Relaxed crystal structures

K2PdH4 (I4/mmm), relaxed in r2SCANh:
{"group": "I4/mmm", "cell": {"a": 5.836, "c": 7.601}, "sites": [["K", "4d", 0, 0.5, 0.25], ["Pd", "2a", 0, 0, 0], ["H", "8h", 0.1991, 0.1991, 0]]}

K2PdH4 (P4/mmm), relaxed in r2SCANh:
{"group": "P4/mmm", "cell": {"a": 5.761, "c": 3.832}, "sites": [["K", "2e", 0, 0.5, 0.5], ["Pd", "1a", 0, 0, 0], ["H", "4j", 0.2022, 0.2022, 0]]}

Li2PtH4 (I4/mmm), relaxed in r2SCANh:
{"group": "I4/mmm", "cell": {"a": 4.781, "c": 5.763}, "sites": [["Li", "4d", 0, 0.5, 0.25], ["Pt", "2a", 0, 0, 0], ["H", "8h", 0.2418, 0.2418, 0]]}

Ba2PdH4 (P3m1), relaxed in r2SCANh:
{"group": "P3m1", "cell": {"a": 5.335, "c": 4.929}, "sites": [["Ba", "1b", "1/3", "2/3", 0.378], ["Ba", "1c", "2/3", "1/3", 0.8187], ["Pd", "1a", 0, 0, 0.093], ["H", "1a", 0, 0, 0.4293], ["H", "3d", 0.1709, 0.8291, 0.921]]}

La2H4Te (P-3m1), relaxed in r2SCANh:
{"group": "P-3m1", "cell": {"a": 4.054, "c": 8.133}, "sites": [["La", "2d", "1/3", "2/3", 0.2907], ["Te", "1a", 0, 0, 0], ["H", "2d", "1/3", "2/3", 0.6075], ["H", "2c", 0, 0, 0.3558]]}

Y2H4Te (P-3m1), relaxed in r2SCANh:
{"group": "P-3m1", "cell": {"a": 3.794, "c": 7.757}, "sites": [["Y", "2d", "1/3", "2/3", 0.2979], ["Te", "1a", 0, 0, 0], ["H", "2d", "1/3", "2/3", 0.6033], ["H", "2c", 0, 0, 0.356]]}

Mg2PtH4 (I4/mmm), relaxed in r2SCANh:
{"group": "I4/mmm", "cell": {"a": 4.448, "c": 7.259}, "sites": [["Mg", "4d", 0, 0.5, 0.25], ["Pt", "2a", 0, 0, 0], ["H", "8h", 0.2598, 0.2598, 0]]}

Mg2PdH4 (I-42m), relaxed in r2SCANh:
{"group": "I-42m", "cell": {"a": 4.656, "c": 7.162}, "sites": [["Mg", "4d", 0, 0.5, 0.25], ["Pd", "2a", 0, 0, 0], ["H", "8i", 0.2346, 0.2346, 0.1035]]}
